Relaxed structures from a DFT study of atomic Cl adsorbed on graphite(0001)

They can include metastable forms and reference structures, such as a clean host or a free molecule. Learned potentials proposed many of the starting structures, and made any amorphous part.

A slab (C150Cl, net moment 0.5 μB), relaxed in r2SCAN+rVV10 with the first 100 atoms held:
151
Lattice="12.2736 0 0 -6.1368 10.6293 0 0 0 24" pbc="T T F"
C 0 0 5
C 2.455 0 5
C 4.909 0 5
C 7.364 0 5
C 9.819 0 5
C 0 1.417 5
C 2.455 1.417 5
C 4.909 1.417 5
C 7.364 1.417 5
C 9.819 1.417 5
C -1.227 2.126 5
C 1.227 2.126 5
C 3.682 2.126 5
C 6.137 2.126 5
C 8.591 2.126 5
C -1.227 3.543 5
C 1.227 3.543 5
C 3.682 3.543 5
C 6.137 3.543 5
C 8.591 3.543 5
C -2.455 4.252 5
C 0 4.252 5
C 2.455 4.252 5
C 4.909 4.252 5
C 7.364 4.252 5
C -2.455 5.669 5
C 0 5.669 5
C 2.455 5.669 5
C 4.909 5.669 5
C 7.364 5.669 5
C -3.682 6.378 5
C -1.227 6.378 5
C 1.227 6.378 5
C 3.682 6.378 5
C 6.137 6.378 5
C -3.682 7.795 5
C -1.227 7.795 5
C 1.227 7.795 5
C 3.682 7.795 5
C 6.137 7.795 5
C -4.909 8.503 5
C -2.455 8.503 5
C 0 8.503 5
C 2.455 8.503 5
C 4.909 8.503 5
C -4.909 9.921 5
C -2.455 9.921 5
C 0 9.921 5
C 2.455 9.921 5
C 4.909 9.921 5
C 0 0 8.342
C 2.455 0 8.342
C 4.909 0 8.342
C 7.364 0 8.342
C 9.819 0 8.342
C 1.227 0.709 8.342
C 3.682 0.709 8.342
C 6.137 0.709 8.342
C 8.591 0.709 8.342
C 11.046 0.709 8.342
C -1.227 2.126 8.342
C 1.227 2.126 8.342
C 3.682 2.126 8.342
C 6.137 2.126 8.342
C 8.591 2.126 8.342
C 0 2.834 8.342
C 2.455 2.834 8.342
C 4.909 2.834 8.342
C 7.364 2.834 8.342
C 9.819 2.834 8.342
C -2.455 4.252 8.342
C 0 4.252 8.342
C 2.455 4.252 8.342
C 4.909 4.252 8.342
C 7.364 4.252 8.342
C -1.227 4.96 8.342
C 1.227 4.96 8.342
C 3.682 4.96 8.342
C 6.137 4.96 8.342
C 8.591 4.96 8.342
C -3.682 6.378 8.342
C -1.227 6.378 8.342
C 1.227 6.378 8.342
C 3.682 6.378 8.342
C 6.137 6.378 8.342
C -2.455 7.086 8.342
C 0 7.086 8.342
C 2.455 7.086 8.342
C 4.909 7.086 8.342
C 7.364 7.086 8.342
C -4.909 8.503 8.342
C -2.455 8.503 8.342
C 0 8.503 8.342
C 2.455 8.503 8.342
C 4.909 8.503 8.342
C -3.682 9.212 8.342
C -1.227 9.212 8.342
C 1.227 9.212 8.342
C 3.682 9.212 8.342
C 6.137 9.212 8.342
C 2.341 0.024 11.683
C 4.797 0.024 11.682
C 7.25 0.024 11.699
C 9.706 0.024 11.707
C 12.162 0.024 11.7
C -0.112 1.441 11.702
C 2.342 1.44 11.69
C 4.796 1.44 11.69
C 7.251 1.441 11.702
C 9.706 1.441 11.707
C 1.115 2.149 11.7
C 3.569 2.148 11.696
C 6.023 2.149 11.699
C 8.478 2.15 11.706
C 10.934 2.15 11.706
C -1.34 3.567 11.707
C 1.115 3.567 11.705
C 3.569 3.565 11.704
C 6.024 3.567 11.705
C 8.479 3.567 11.707
C -0.113 4.276 11.707
C 2.342 4.275 11.707
C 4.796 4.275 11.707
C 7.251 4.276 11.707
C 9.706 4.276 11.706
C -2.568 5.694 11.702
C -0.113 5.693 11.705
C 2.341 5.693 11.709
C 4.797 5.693 11.709
C 7.252 5.693 11.705
C -1.341 6.403 11.699
C 1.114 6.402 11.706
C 3.569 6.402 11.709
C 6.024 6.402 11.707
C 8.479 6.403 11.699
C -3.794 7.819 11.69
C -1.342 7.819 11.69
C 1.113 7.82 11.704
C 3.569 7.819 11.709
C 6.026 7.82 11.704
C -2.568 8.526 11.682
C -0.114 8.528 11.696
C 2.341 8.528 11.706
C 4.797 8.528 11.707
C 7.252 8.528 11.696
C -5.021 9.945 11.69
C -2.568 9.945 11.688
C -0.114 9.945 11.69
C 2.341 9.945 11.705
C 4.797 9.945 11.705
Cl -2.577 9.952 14.582

A slab (C150Cl, net moment 0.5 μB), relaxed in r2SCAN+rVV10 with the first 100 atoms held:
151
Lattice="12.2736 0 0 -6.1368 10.6293 0 0 0 24" pbc="T T F"
C 0 0 5
C 2.455 0 5
C 4.909 0 5
C 7.364 0 5
C 9.819 0 5
C 0 1.417 5
C 2.455 1.417 5
C 4.909 1.417 5
C 7.364 1.417 5
C 9.819 1.417 5
C -1.227 2.126 5
C 1.227 2.126 5
C 3.682 2.126 5
C 6.137 2.126 5
C 8.591 2.126 5
C -1.227 3.543 5
C 1.227 3.543 5
C 3.682 3.543 5
C 6.137 3.543 5
C 8.591 3.543 5
C -2.455 4.252 5
C 0 4.252 5
C 2.455 4.252 5
C 4.909 4.252 5
C 7.364 4.252 5
C -2.455 5.669 5
C 0 5.669 5
C 2.455 5.669 5
C 4.909 5.669 5
C 7.364 5.669 5
C -3.682 6.378 5
C -1.227 6.378 5
C 1.227 6.378 5
C 3.682 6.378 5
C 6.137 6.378 5
C -3.682 7.795 5
C -1.227 7.795 5
C 1.227 7.795 5
C 3.682 7.795 5
C 6.137 7.795 5
C -4.909 8.503 5
C -2.455 8.503 5
C 0 8.503 5
C 2.455 8.503 5
C 4.909 8.503 5
C -4.909 9.921 5
C -2.455 9.921 5
C 0 9.921 5
C 2.455 9.921 5
C 4.909 9.921 5
C 0 0 8.342
C 2.455 0 8.342
C 4.909 0 8.342
C 7.364 0 8.342
C 9.819 0 8.342
C 1.227 0.709 8.342
C 3.682 0.709 8.342
C 6.137 0.709 8.342
C 8.591 0.709 8.342
C 11.046 0.709 8.342
C -1.227 2.126 8.342
C 1.227 2.126 8.342
C 3.682 2.126 8.342
C 6.137 2.126 8.342
C 8.591 2.126 8.342
C 0 2.834 8.342
C 2.455 2.834 8.342
C 4.909 2.834 8.342
C 7.364 2.834 8.342
C 9.819 2.834 8.342
C -2.455 4.252 8.342
C 0 4.252 8.342
C 2.455 4.252 8.342
C 4.909 4.252 8.342
C 7.364 4.252 8.342
C -1.227 4.96 8.342
C 1.227 4.96 8.342
C 3.682 4.96 8.342
C 6.137 4.96 8.342
C 8.591 4.96 8.342
C -3.682 6.378 8.342
C -1.227 6.378 8.342
C 1.227 6.378 8.342
C 3.682 6.378 8.342
C 6.137 6.378 8.342
C -2.455 7.086 8.342
C 0 7.086 8.342
C 2.455 7.086 8.342
C 4.909 7.086 8.342
C 7.364 7.086 8.342
C -4.909 8.503 8.342
C -2.455 8.503 8.342
C 0 8.503 8.342
C 2.455 8.503 8.342
C 4.909 8.503 8.342
C -3.682 9.212 8.342
C -1.227 9.212 8.342
C 1.227 9.212 8.342
C 3.682 9.212 8.342
C 6.137 9.212 8.342
C 2.302 0.009 11.679
C 4.755 0.01 11.689
C 7.211 0.01 11.704
C 9.667 0.01 11.703
C 12.123 0.01 11.688
C -0.151 1.427 11.688
C 2.302 1.428 11.679
C 4.755 1.427 11.69
C 7.211 1.427 11.704
C 9.667 1.427 11.703
C 1.075 2.135 11.682
C 3.529 2.135 11.682
C 5.983 2.135 11.699
C 8.439 2.135 11.705
C 10.895 2.135 11.698
C -1.379 3.553 11.702
C 1.075 3.551 11.693
C 3.529 3.551 11.694
C 5.984 3.553 11.703
C 8.439 3.553 11.706
C -0.152 4.261 11.701
C 2.302 4.261 11.698
C 4.756 4.261 11.701
C 7.211 4.262 11.706
C 9.667 4.261 11.705
C -2.607 5.679 11.705
C -0.152 5.679 11.705
C 2.302 5.678 11.705
C 4.757 5.679 11.705
C 7.212 5.679 11.705
C -1.38 6.388 11.704
C 1.075 6.387 11.706
C 3.53 6.387 11.706
C 5.984 6.388 11.704
C 8.439 6.389 11.703
C -3.834 7.806 11.697
C -1.38 7.805 11.7
C 1.075 7.805 11.706
C 3.53 7.805 11.706
C 5.985 7.805 11.7
C -2.608 8.515 11.692
C -0.153 8.514 11.702
C 2.302 8.513 11.706
C 4.758 8.514 11.702
C 7.212 8.515 11.691
C -5.061 9.931 11.68
C -2.608 9.931 11.681
C -0.154 9.931 11.699
C 2.302 9.931 11.706
C 4.759 9.931 11.698
Cl 2.27 0.686 14.604
